Relaxed structures: Pnma Cr3C(011) on P63mc AlN(11-20)

2 cells of Cr3C(011) on 3 of AlN(11-20), with [100] along [0001]; the film is strained by +1.5% and −4.2% in the plane and +1.6% along its normal. The learned potential PET-MAD placed the film on the substrate, for up to three pairs of terminations. DFT then relaxed up to 6 Å on each side of the interface, with the rest of the substrate held and the rest of the film rigid, and the same atoms of each slab alone.

The interface (72 Al, 32 C, 96 Cr and 72 N atoms), relaxed in r2SCAN+rVV10:
272
Lattice="4.9718 0 0 0 16.1163 0 0 0 46.08" pbc="T T F"
N 3.107 0.896 6.881
N 0.623 4.478 6.882
N 3.107 6.269 6.881
N 0.623 9.85 6.882
N 3.107 11.641 6.881
N 0.623 15.223 6.882
Al 2.385 4.64 7.049
Al 2.385 10.012 7.049
Al 2.385 15.384 7.049
Al 4.869 0.734 7.052
Al 4.869 6.106 7.052
Al 4.869 11.478 7.052
N 0.591 1.79 8.402
Al 2.488 1.804 8.364
Al 0.001 3.568 8.363
N 3.077 3.582 8.4
N 0.591 7.162 8.402
Al 2.488 7.176 8.364
Al 0.001 8.94 8.363
N 3.077 8.954 8.4
N 0.591 12.534 8.402
Al 2.488 12.548 8.364
Al 0.001 14.312 8.363
N 3.077 14.327 8.4
N 3.063 0.905 9.957
Al 4.963 0.891 9.976
N 0.577 4.468 9.957
Al 2.478 4.482 9.975
N 3.063 6.277 9.957
Al 4.963 6.263 9.976
N 0.577 9.84 9.957
Al 2.478 9.854 9.975
N 3.063 11.649 9.957
Al 4.963 11.635 9.976
N 0.577 15.212 9.957
Al 2.478 15.226 9.975
N 0.582 1.79 11.509
Al 2.478 1.794 11.512
N 3.068 3.582 11.509
Al 4.963 3.579 11.511
N 0.582 7.162 11.509
Al 2.478 7.166 11.512
N 3.068 8.954 11.509
Al 4.963 8.951 11.511
N 0.582 12.534 11.509
Al 2.478 12.538 11.512
N 3.068 14.326 11.509
Al 4.963 14.323 11.511
N 3.066 0.895 13.058
Al 4.963 0.895 13.058
N 0.58 4.477 13.058
Al 2.478 4.477 13.058
N 3.066 6.267 13.058
Al 4.963 6.267 13.058
N 0.58 9.849 13.058
Al 2.478 9.849 13.058
N 3.066 11.64 13.058
Al 4.963 11.64 13.058
N 0.58 15.221 13.058
Al 2.478 15.221 13.058
N 0.58 1.791 14.609
Al 2.478 1.791 14.609
N 3.066 3.581 14.609
Al 4.963 3.581 14.609
N 0.58 7.163 14.609
Al 2.478 7.163 14.609
N 3.066 8.954 14.609
Al 4.963 8.954 14.609
N 0.58 12.535 14.609
Al 2.478 12.535 14.609
N 3.066 14.326 14.609
Al 4.963 14.326 14.609
N 3.066 0.895 16.16
Al 4.963 0.895 16.16
N 0.58 4.477 16.16
Al 2.478 4.477 16.16
N 3.066 6.267 16.16
Al 4.963 6.267 16.16
N 0.58 9.849 16.16
Al 2.478 9.849 16.16
N 3.066 11.64 16.16
Al 4.963 11.64 16.16
N 0.58 15.221 16.16
Al 2.478 15.221 16.16
N 0.58 1.791 17.71
Al 2.478 1.791 17.71
N 3.066 3.581 17.71
Al 4.963 3.581 17.71
N 0.58 7.163 17.71
Al 2.478 7.163 17.71
N 3.066 8.954 17.71
Al 4.963 8.954 17.71
N 0.58 12.535 17.71
Al 2.478 12.535 17.71
N 3.066 14.326 17.71
Al 4.963 14.326 17.71
N 3.078 0.891 19.232
Al 4.97 0.896 19.245
Al 4.935 11.625 19.247
N 0.606 4.49 19.276
Al 2.507 4.483 19.281
Al 0.017 6.28 19.296
N 3.087 6.277 19.273
N 0.56 9.829 19.278
Al 2.46 9.838 19.269
N 3.04 11.623 19.253
N 0.573 15.223 19.255
Al 2.468 15.217 19.253
N 0.622 1.818 20.764
Al 2.51 1.8 20.755
Al 0.058 3.608 20.848
Al 2.512 7.166 20.827
N 3.035 8.96 20.846
Al 4.933 8.952 20.843
N 0.524 12.519 20.782
Al 2.414 12.521 20.797
N 3.034 14.296 20.786
Al 4.927 14.304 20.788
N 3.124 3.595 20.855
N 0.616 7.163 20.888
N 3.141 0.815 22.217
Al 0.04 0.875 22.282
N 2.967 11.638 22.344
Al 4.854 11.669 22.349
N 0.559 15.222 22.303
Al 2.435 15.179 22.329
N 0.697 4.5 22.44
Al 2.591 4.472 22.45
N 3.185 6.271 22.367
N 0.48 9.867 22.394
Al 2.371 9.874 22.389
Al 0.119 6.296 22.506
N 0.741 1.745 23.746
Al 2.568 1.715 23.67
N 0.497 12.66 23.77
Al 2.703 7.133 23.917
N 2.967 14.311 23.897
Al 4.9 14.456 23.91
Al 0.217 3.5 23.967
N 3.251 3.475 23.976
N 2.933 9.034 23.982
Al 4.81 9.134 23.994
Al 2.358 12.45 23.967
N 0.685 7.241 24.172
Cr 3.543 4.717 25.512
Cr 4.679 12.273 25.483
Cr 1.164 0.781 25.575
Cr 1.561 8.625 25.571
Cr 3.183 10.425 25.723
Cr 2.407 14.673 25.678
C 0.602 4.652 25.764
Cr 3.067 2.432 25.881
Cr 1.833 6.191 25.945
Cr 4.674 6.89 26.063
C 4.608 8.913 26.2
C 4.379 1.001 26.261
Cr 0.517 10.672 26.382
C 1.005 13.579 26.489
Cr 4.864 15.093 26.451
Cr 0.285 2.85 26.632
Cr 2.368 12.348 26.991
Cr 2.919 0.205 27.197
Cr 3.058 8.223 27.225
Cr 2.246 4.199 27.279
C 3.241 6.037 27.369
C 1.957 1.972 27.478
C 2.098 9.986 27.463
C 3.33 14.129 27.467
Cr 4.847 4.921 27.682
Cr 4.815 12.796 27.883
Cr 0.475 0.704 28.021
Cr 0.524 8.676 27.958
Cr 3.771 10.604 28.328
Cr 1.554 14.579 28.338
Cr 3.69 2.591 28.438
Cr 1.54 6.572 28.386
Cr 1.299 11.072 28.93
Cr 4.033 7 29.022
Cr 1.198 3.025 29.08
Cr 4.011 15.07 29.052
Cr 2.283 0.821 29.528
Cr 3.024 4.865 29.513
Cr 2.315 8.882 29.518
Cr 2.989 12.867 29.515
C 0.765 7.624 29.923
C 4.554 11.611 29.879
C 0.766 15.628 29.884
C 4.495 3.598 29.971
Cr 4.782 1.296 30.245
Cr 0.518 5.341 30.198
Cr 4.775 9.382 30.203
Cr 0.495 13.388 30.221
Cr 3.011 2.751 30.968
Cr 2.284 6.784 30.968
Cr 3.011 10.809 30.968
Cr 2.284 14.842 30.968
C 3.244 0.491 31.272
C 2.05 4.519 31.272
C 3.244 8.549 31.272
C 2.05 12.578 31.272
Cr 0.52 3.26 31.646
Cr 4.773 7.29 31.646
Cr 0.52 11.318 31.646
Cr 4.773 15.348 31.646
Cr 1.523 1.064 32.109
Cr 3.771 5.093 32.108
Cr 1.523 9.122 32.109
Cr 3.771 13.151 32.108
Cr 4.009 1.516 32.811
Cr 1.283 5.546 32.811
Cr 4.009 9.574 32.811
Cr 1.283 13.604 32.811
Cr 2.287 3.35 33.272
Cr 3.003 7.379 33.273
Cr 2.287 11.408 33.272
Cr 3.003 15.437 33.273
C 0.758 2.087 33.648
C 4.535 6.118 33.649
C 0.758 10.146 33.648
C 4.535 14.176 33.649
Cr 4.765 3.853 33.949
Cr 4.765 11.911 33.949
Cr 0.525 7.886 33.95
Cr 0.525 15.944 33.95
Cr 2.309 1.301 34.669
Cr 2.983 5.329 34.668
Cr 2.309 9.359 34.669
Cr 2.983 13.387 34.668
C 3.242 3.078 35.046
C 2.05 7.108 35.048
C 3.242 11.136 35.046
C 2.05 15.166 35.048
Cr 4.802 1.808 35.411
Cr 0.487 5.839 35.413
Cr 4.802 9.867 35.411
Cr 0.487 13.897 35.413
Cr 1.55 3.673 35.896
Cr 3.742 7.703 35.895
Cr 1.55 11.731 35.896
Cr 3.742 15.761 35.895
Cr 1.237 0.115 36.556
Cr 4.054 4.143 36.552
Cr 1.237 8.173 36.556
Cr 4.054 12.201 36.552
Cr 2.988 1.93 36.972
Cr 2.301 5.956 36.969
Cr 2.988 9.988 36.972
Cr 2.301 14.014 36.969
C 4.488 0.624 37.512
C 0.8 4.654 37.513
C 4.488 8.682 37.512
C 0.8 12.712 37.513
Cr 0.513 2.449 37.773
Cr 4.774 6.474 37.774
Cr 0.513 10.507 37.773
Cr 4.774 14.532 37.774
Cr 2.403 3.767 38.494
Cr 2.886 7.79 38.492
Cr 2.403 11.825 38.494
Cr 2.886 15.848 38.492
C 2.032 1.663 38.736
C 3.253 5.697 38.743
C 2.032 9.721 38.736
C 3.253 13.755 38.743
Cr 0.692 0.249 39.081
Cr 4.59 4.274 39.078
Cr 0.692 8.307 39.081
Cr 4.59 12.332 39.078
Cr 3.891 1.927 39.243
Cr 1.395 5.961 39.243
Cr 3.891 9.986 39.243
Cr 1.395 14.019 39.243

The strained slab of Pnma Cr3C(011) alone (32 C and 96 Cr atoms), relaxed in r2SCAN+rVV10:
128
Lattice="4.9718 0 0 0 16.1163 0 0 0 26.88" pbc="T T F"
Cr 1.367 0.748 6.66
Cr 3.846 4.776 6.659
Cr 1.368 8.806 6.66
Cr 3.846 12.833 6.66
Cr 3.159 2.404 6.823
Cr 2.056 6.435 6.825
Cr 3.158 10.462 6.823
Cr 2.056 14.493 6.825
C 4.468 0.93 7.028
C 0.746 4.96 7.027
C 4.468 8.989 7.028
C 0.746 13.018 7.027
Cr 0.374 2.915 7.382
Cr 4.84 6.942 7.382
Cr 0.375 10.973 7.382
Cr 4.84 15 7.382
Cr 3.001 0.22 8.151
Cr 2.214 4.249 8.15
Cr 3.001 8.278 8.152
Cr 2.214 12.307 8.151
C 1.977 2.015 8.39
C 3.237 6.043 8.391
C 1.978 10.073 8.39
C 3.237 14.102 8.391
Cr 0.466 0.726 8.904
Cr 4.748 4.755 8.905
Cr 0.466 8.784 8.905
Cr 4.748 12.813 8.905
Cr 3.685 2.567 9.357
Cr 1.529 6.596 9.357
Cr 3.685 10.625 9.357
Cr 1.53 14.654 9.357
Cr 1.211 3.003 9.98
Cr 4.004 7.032 9.98
Cr 1.211 11.061 9.98
Cr 4.003 15.09 9.98
Cr 2.263 0.83 10.504
Cr 2.95 4.859 10.504
Cr 2.264 8.888 10.504
Cr 2.95 12.917 10.504
C 4.494 3.6 10.878
C 0.72 7.629 10.878
C 4.494 11.658 10.878
C 0.72 15.687 10.878
Cr 4.747 1.342 11.2
Cr 0.468 5.371 11.201
Cr 4.747 9.4 11.2
Cr 0.468 13.429 11.201
Cr 2.971 2.792 11.949
Cr 2.244 6.824 11.949
Cr 2.971 10.85 11.949
Cr 2.244 14.882 11.949
C 3.204 0.531 12.253
C 2.01 4.56 12.253
C 3.204 8.589 12.253
C 2.01 12.618 12.253
Cr 0.481 3.3 12.626
Cr 4.733 7.33 12.627
Cr 0.481 11.358 12.626
Cr 4.733 15.389 12.627
Cr 1.483 1.105 13.09
Cr 3.731 5.133 13.088
Cr 1.483 9.163 13.09
Cr 3.731 13.191 13.088
Cr 3.969 1.557 13.791
Cr 1.243 5.586 13.792
Cr 3.969 9.615 13.791
Cr 1.243 13.644 13.792
Cr 2.248 3.391 14.253
Cr 2.963 7.419 14.254
Cr 2.248 11.449 14.253
Cr 2.963 15.478 14.254
C 0.718 2.128 14.628
C 4.495 6.158 14.629
C 0.718 10.186 14.628
C 4.495 14.216 14.629
Cr 4.725 3.893 14.93
Cr 0.486 7.927 14.931
Cr 4.725 11.951 14.93
Cr 0.486 15.985 14.931
Cr 2.943 5.37 15.648
Cr 2.943 13.428 15.648
Cr 2.269 1.341 15.65
Cr 2.269 9.399 15.65
C 3.202 3.118 16.027
C 2.01 7.148 16.029
C 3.202 11.176 16.027
C 2.01 15.206 16.029
Cr 4.762 1.849 16.392
Cr 0.447 5.88 16.394
Cr 4.762 9.907 16.392
Cr 0.447 13.938 16.394
Cr 1.51 3.713 16.877
Cr 3.702 7.743 16.875
Cr 1.51 11.771 16.877
Cr 3.702 15.801 16.875
Cr 1.197 0.156 17.537
Cr 4.014 4.183 17.533
Cr 1.197 8.214 17.537
Cr 4.014 12.242 17.533
Cr 2.948 1.97 17.952
Cr 2.261 5.997 17.95
Cr 2.948 10.029 17.952
Cr 2.261 14.055 17.95
C 4.449 0.665 18.493
C 0.76 4.694 18.493
C 4.449 8.723 18.493
C 0.76 12.752 18.493
Cr 0.473 2.489 18.753
Cr 4.734 6.515 18.754
Cr 0.473 10.547 18.753
Cr 4.734 14.573 18.754
Cr 2.363 3.808 19.475
Cr 2.846 7.83 19.473
Cr 2.363 11.866 19.475
Cr 2.846 15.889 19.473
C 1.993 1.704 19.717
C 3.213 5.737 19.724
C 1.993 9.762 19.717
C 3.213 13.796 19.724
Cr 0.652 0.29 20.062
Cr 4.55 4.315 20.059
Cr 0.652 8.348 20.062
Cr 4.55 12.373 20.059
Cr 3.851 1.968 20.224
Cr 1.355 6.001 20.224
Cr 3.851 10.026 20.224
Cr 1.355 14.059 20.224

The interface (72 Al, 32 C, 96 Cr and 72 N atoms), relaxed in r2SCAN+rVV10:
272
Lattice="4.9718 0 0 0 16.1163 0 0 0 46.08" pbc="T T F"
N 3.107 0.896 6.704
N 0.623 4.478 6.705
N 3.107 6.269 6.704
N 0.623 9.85 6.705
N 3.107 11.641 6.704
N 0.623 15.223 6.705
Al 4.869 0.734 6.875
Al 2.385 4.64 6.872
Al 4.869 6.106 6.875
Al 2.385 10.012 6.872
Al 4.869 11.478 6.875
Al 2.385 15.384 6.872
N 0.591 1.79 8.224
Al 2.488 1.804 8.187
Al 0.001 3.568 8.186
N 3.077 3.582 8.223
N 0.591 7.162 8.224
Al 2.488 7.176 8.187
Al 0.001 8.94 8.186
N 3.077 8.954 8.223
N 0.591 12.534 8.224
Al 2.488 12.548 8.187
Al 0.001 14.312 8.186
N 3.077 14.327 8.223
N 3.063 0.905 9.78
Al 4.963 0.891 9.799
N 0.577 4.468 9.779
Al 2.478 4.482 9.798
N 3.063 6.277 9.78
Al 4.963 6.263 9.799
N 0.577 9.84 9.779
Al 2.478 9.854 9.798
N 3.063 11.649 9.78
Al 4.963 11.635 9.799
N 0.577 15.212 9.779
Al 2.478 15.226 9.798
N 0.582 1.79 11.332
Al 2.478 1.794 11.334
N 3.068 3.582 11.331
Al 4.963 3.579 11.334
N 0.582 7.162 11.332
Al 2.478 7.166 11.334
N 3.068 8.954 11.331
Al 4.963 8.951 11.334
N 0.582 12.534 11.332
Al 2.478 12.538 11.334
N 3.068 14.326 11.331
Al 4.963 14.323 11.334
N 3.066 0.895 12.881
Al 4.963 0.895 12.881
N 0.58 4.477 12.881
Al 2.478 4.477 12.881
N 3.066 6.267 12.881
Al 4.963 6.267 12.881
N 0.58 9.849 12.881
Al 2.478 9.849 12.881
N 3.066 11.64 12.881
Al 4.963 11.64 12.881
N 0.58 15.221 12.881
Al 2.478 15.221 12.881
N 0.58 1.791 14.431
Al 2.478 1.791 14.431
N 3.066 3.581 14.431
Al 4.963 3.581 14.431
N 0.58 7.163 14.431
Al 2.478 7.163 14.431
N 3.066 8.954 14.431
Al 4.963 8.954 14.431
N 0.58 12.535 14.431
Al 2.478 12.535 14.431
N 3.066 14.326 14.431
Al 4.963 14.326 14.431
N 3.066 0.895 15.982
Al 4.963 0.895 15.982
N 0.58 4.477 15.982
Al 2.478 4.477 15.982
N 3.066 6.267 15.982
Al 4.963 6.267 15.982
N 0.58 9.849 15.982
Al 2.478 9.849 15.982
N 3.066 11.64 15.982
Al 4.963 11.64 15.982
N 0.58 15.221 15.982
Al 2.478 15.221 15.982
N 0.58 1.791 17.533
Al 2.478 1.791 17.533
N 3.066 3.581 17.533
Al 4.963 3.581 17.533
N 0.58 7.163 17.533
Al 2.478 7.163 17.533
N 3.066 8.954 17.533
Al 4.963 8.954 17.533
N 0.58 12.535 17.533
Al 2.478 12.535 17.533
N 3.066 14.326 17.533
Al 4.963 14.326 17.533
Al 0.003 0.885 19.073
N 3.081 0.885 19.067
N 0.596 4.497 19.068
Al 2.488 4.505 19.055
N 3.064 6.295 19.095
Al 4.963 6.286 19.098
N 0.562 9.845 19.113
Al 2.465 9.848 19.095
N 3.05 11.646 19.103
Al 4.954 11.64 19.117
N 0.582 15.208 19.083
Al 2.474 15.219 19.059
N 0.628 1.796 20.596
Al 2.516 1.827 20.586
Al 0.034 3.575 20.603
N 3.12 3.59 20.557
N 3.056 14.327 20.595
Al 4.949 14.319 20.639
N 0.558 7.165 20.673
Al 2.459 7.18 20.662
N 3.031 8.982 20.666
Al 4.932 8.963 20.688
N 0.548 12.516 20.723
Al 2.454 12.537 20.654
N 3.142 0.975 22.137
Al 2.537 4.471 22.082
N 0.596 15.265 22.142
Al 2.47 15.342 22.06
Al 0.05 0.927 22.154
N 0.673 4.426 22.151
N 3.056 6.227 22.172
Al 4.941 6.194 22.215
Al 2.422 9.841 22.247
N 0.524 9.85 22.296
N 3.006 11.661 22.261
Al 4.914 11.655 22.342
N 3.056 14.519 23.547
N 3.295 3.612 23.552
N 3.038 8.715 23.616
N 0.771 1.737 23.692
Al 2.643 1.873 23.712
Al 2.385 12.758 23.661
Al 4.93 14.507 23.746
Al 0.264 3.538 23.763
Al 2.351 6.92 23.783
N 0.504 6.975 23.784
Al 4.964 8.756 23.777
N 0.491 12.694 23.921
Cr 3.376 4.415 25.207
Cr 3.106 15.717 25.158
Cr 2.799 9.017 25.393
Cr 0.438 1.054 25.494
Cr 4.024 12.355 25.523
C 3.464 1.503 25.575
C 2.639 6.053 25.683
C 4.048 10.321 25.945
Cr 0.892 5.005 25.996
Cr 1.274 12.891 25.955
C 2.916 13.899 25.998
Cr 0.627 9.123 26.221
Cr 4.391 6.896 26.304
Cr 2.305 2.821 26.472
Cr 4.574 14.833 26.496
Cr 2.279 10.98 26.629
Cr 4.747 2.968 26.695
Cr 1.986 7.29 27.068
Cr 1.979 15.289 27.147
Cr 4.743 11.37 27.421
Cr 3.688 0.95 27.535
Cr 2.947 5.089 27.572
Cr 3.722 9.143 27.721
Cr 3.015 13.164 27.799
C 1.351 3.791 27.919
C 0.26 7.796 27.944
C 0.26 15.852 28.079
C 1.527 11.9 28.222
Cr 1.149 1.546 28.253
Cr 0.483 5.591 28.273
Cr 1.224 9.579 28.414
Cr 0.574 13.653 28.407
Cr 2.977 2.992 28.976
Cr 3.705 7.013 29.043
Cr 3.694 15.087 29.108
Cr 3.014 11.023 29.192
C 2.728 0.774 29.341
C 3.925 4.77 29.353
C 2.767 8.751 29.442
C 4.022 12.775 29.446
Cr 0.507 3.52 29.709
Cr 1.212 7.505 29.74
Cr 1.228 15.603 29.779
Cr 0.551 11.53 29.896
Cr 4.453 1.34 30.208
Cr 2.227 5.339 30.221
Cr 4.477 9.343 30.282
Cr 2.273 13.407 30.275
Cr 1.99 1.78 30.938
Cr 4.716 5.809 30.938
Cr 1.99 9.838 30.938
Cr 4.716 13.867 30.938
Cr 3.711 3.613 31.401
Cr 2.995 7.643 31.399
Cr 3.711 11.671 31.401
Cr 2.995 15.701 31.399
C 0.27 2.352 31.776
C 1.465 6.38 31.775
C 0.27 10.41 31.776
C 1.465 14.438 31.775
Cr 0.5 0.087 32.077
Cr 1.233 4.121 32.078
Cr 0.5 8.145 32.077
Cr 1.233 12.179 32.078
Cr 3.719 1.542 32.848
Cr 2.991 5.574 32.847
Cr 3.719 9.6 32.848
Cr 2.991 13.632 32.847
C 2.757 3.31 33.151
C 3.952 7.339 33.151
C 2.757 11.368 33.151
C 3.952 15.397 33.151
Cr 1.228 2.05 33.525
Cr 0.509 6.08 33.525
Cr 1.228 10.108 33.525
Cr 0.509 14.139 33.525
Cr 4.478 3.883 33.987
Cr 2.231 7.912 33.989
Cr 4.478 11.941 33.987
Cr 2.231 15.971 33.989
Cr 4.733 0.335 34.668
Cr 1.972 4.366 34.667
Cr 4.733 8.394 34.668
Cr 1.972 12.424 34.667
Cr 3.014 2.208 35.153
Cr 3.692 6.237 35.151
Cr 3.014 10.266 35.153
Cr 3.692 14.295 35.151
C 1.459 0.937 35.49
C 0.276 4.966 35.492
C 1.459 8.995 35.49
C 0.276 13.024 35.492
Cr 0.514 2.712 35.851
Cr 1.218 6.744 35.854
Cr 0.514 10.77 35.851
Cr 1.218 14.803 35.854
Cr 3.002 0.184 36.571
Cr 3.706 4.204 36.572
Cr 3.002 8.242 36.571
Cr 3.706 12.262 36.572
C 3.935 1.954 36.941
C 2.77 5.978 36.937
C 3.935 10.013 36.941
C 2.77 14.036 36.937
Cr 0.545 0.685 37.289
Cr 1.191 4.71 37.289
Cr 0.545 8.744 37.289
Cr 1.191 12.768 37.289
Cr 2.222 2.539 37.838
Cr 4.484 6.563 37.822
Cr 2.222 10.597 37.838
Cr 4.484 14.621 37.822
Cr 4.718 3.016 38.444
Cr 1.982 7.042 38.438
Cr 4.718 11.075 38.444
Cr 1.982 15.1 38.438
Cr 3.681 0.77 38.812
Cr 3.012 4.813 38.819
Cr 3.681 8.828 38.812
Cr 3.012 12.871 38.819
C 1.389 3.742 39.183
C 0.339 7.762 39.176
C 1.389 11.8 39.183
C 0.339 15.82 39.176
Cr 1.343 1.385 39.439
Cr 0.373 5.418 39.438
Cr 1.343 9.443 39.439
Cr 0.373 13.476 39.438

The strained slab of Pnma Cr3C(011) alone (32 C and 96 Cr atoms), relaxed in r2SCAN+rVV10:
128
Lattice="4.9718 0 0 0 16.1163 0 0 0 28" pbc="T T F"
Cr 2.882 0.42 7.008
Cr 3.802 4.45 7.008
Cr 2.878 8.476 7.008
Cr 3.806 12.501 7.007
C 3.858 2.088 7.271
C 2.825 6.119 7.271
C 3.855 10.146 7.271
C 2.829 14.17 7.271
Cr 0.505 1.011 7.652
Cr 1.208 5.042 7.653
Cr 0.502 9.071 7.651
Cr 1.21 13.096 7.651
Cr 2.194 2.805 8.025
Cr 4.489 6.835 8.025
Cr 2.191 10.862 8.025
Cr 4.49 14.89 8.025
Cr 4.668 3.289 8.659
Cr 2.016 7.321 8.661
Cr 4.664 11.349 8.664
Cr 2.015 15.376 8.656
Cr 3.655 1.106 9.171
Cr 3.029 5.135 9.171
Cr 3.656 9.166 9.173
Cr 3.025 13.195 9.175
C 1.433 3.88 9.537
C 0.278 7.911 9.537
C 1.431 11.937 9.537
C 0.279 15.967 9.536
Cr 1.207 1.614 9.89
Cr 0.504 5.642 9.89
Cr 1.207 9.672 9.89
Cr 0.504 13.7 9.89
Cr 2.972 3.083 10.616
Cr 3.712 7.113 10.616
Cr 2.97 11.142 10.618
Cr 3.712 15.171 10.615
C 2.743 0.814 10.959
C 3.941 4.843 10.959
C 2.742 8.872 10.96
C 3.941 12.901 10.96
Cr 0.507 3.57 11.319
Cr 1.204 7.598 11.319
Cr 0.507 11.628 11.32
Cr 1.204 15.657 11.318
Cr 4.457 1.415 11.791
Cr 2.227 5.443 11.791
Cr 4.456 9.473 11.791
Cr 2.226 13.502 11.791
Cr 1.978 1.889 12.475
Cr 4.705 5.918 12.475
Cr 1.978 9.948 12.475
Cr 4.705 13.976 12.475
Cr 3.699 3.723 12.938
Cr 2.983 7.752 12.936
Cr 3.699 11.781 12.938
Cr 2.983 15.81 12.936
C 0.259 2.461 13.313
C 1.453 6.489 13.312
C 0.259 10.52 13.313
C 1.453 14.547 13.312
Cr 0.489 0.197 13.614
Cr 1.221 4.23 13.615
Cr 0.489 8.255 13.614
Cr 1.221 12.288 13.615
Cr 3.707 1.651 14.385
Cr 2.979 5.683 14.384
Cr 3.707 9.709 14.385
Cr 2.979 13.742 14.384
C 2.745 3.419 14.689
C 3.94 7.449 14.688
C 2.745 11.477 14.689
C 3.94 15.507 14.688
Cr 1.216 2.159 15.062
Cr 0.497 6.19 15.062
Cr 1.216 10.218 15.062
Cr 0.497 14.248 15.062
Cr 4.466 3.993 15.524
Cr 2.219 8.022 15.526
Cr 4.466 12.051 15.524
Cr 2.219 16.08 15.526
Cr 4.721 0.445 16.206
Cr 1.96 4.475 16.204
Cr 4.721 8.503 16.206
Cr 1.96 12.534 16.204
Cr 3.002 2.317 16.69
Cr 3.681 6.346 16.688
Cr 3.002 10.375 16.69
Cr 3.681 14.404 16.688
C 1.447 1.047 17.027
C 0.264 5.076 17.029
C 1.447 9.105 17.027
C 0.264 13.134 17.029
Cr 0.502 2.821 17.388
Cr 1.206 6.854 17.391
Cr 0.502 10.879 17.388
Cr 1.206 14.912 17.391
Cr 2.99 0.293 18.109
Cr 3.694 4.313 18.109
Cr 2.99 8.351 18.109
Cr 3.694 12.371 18.109
C 3.924 2.064 18.478
C 2.758 6.087 18.474
C 3.924 10.122 18.478
C 2.758 14.145 18.474
Cr 0.533 0.795 18.827
Cr 1.179 4.819 18.826
Cr 0.533 8.853 18.827
Cr 1.179 12.877 18.826
Cr 2.211 2.649 19.375
Cr 4.472 6.672 19.359
Cr 2.211 10.707 19.375
Cr 4.472 14.731 19.359
Cr 4.706 3.126 19.981
Cr 1.971 7.151 19.975
Cr 4.706 11.184 19.981
Cr 1.971 15.209 19.975
Cr 3.67 0.879 20.349
Cr 3.67 8.937 20.349
Cr 3 4.922 20.356
Cr 3 12.98 20.356
C 1.378 3.851 20.72
C 0.327 7.872 20.713
C 1.378 11.909 20.72
C 0.327 15.93 20.713
Cr 1.331 1.495 20.976
Cr 0.362 5.527 20.975
Cr 1.331 9.553 20.976
Cr 0.362 13.585 20.975
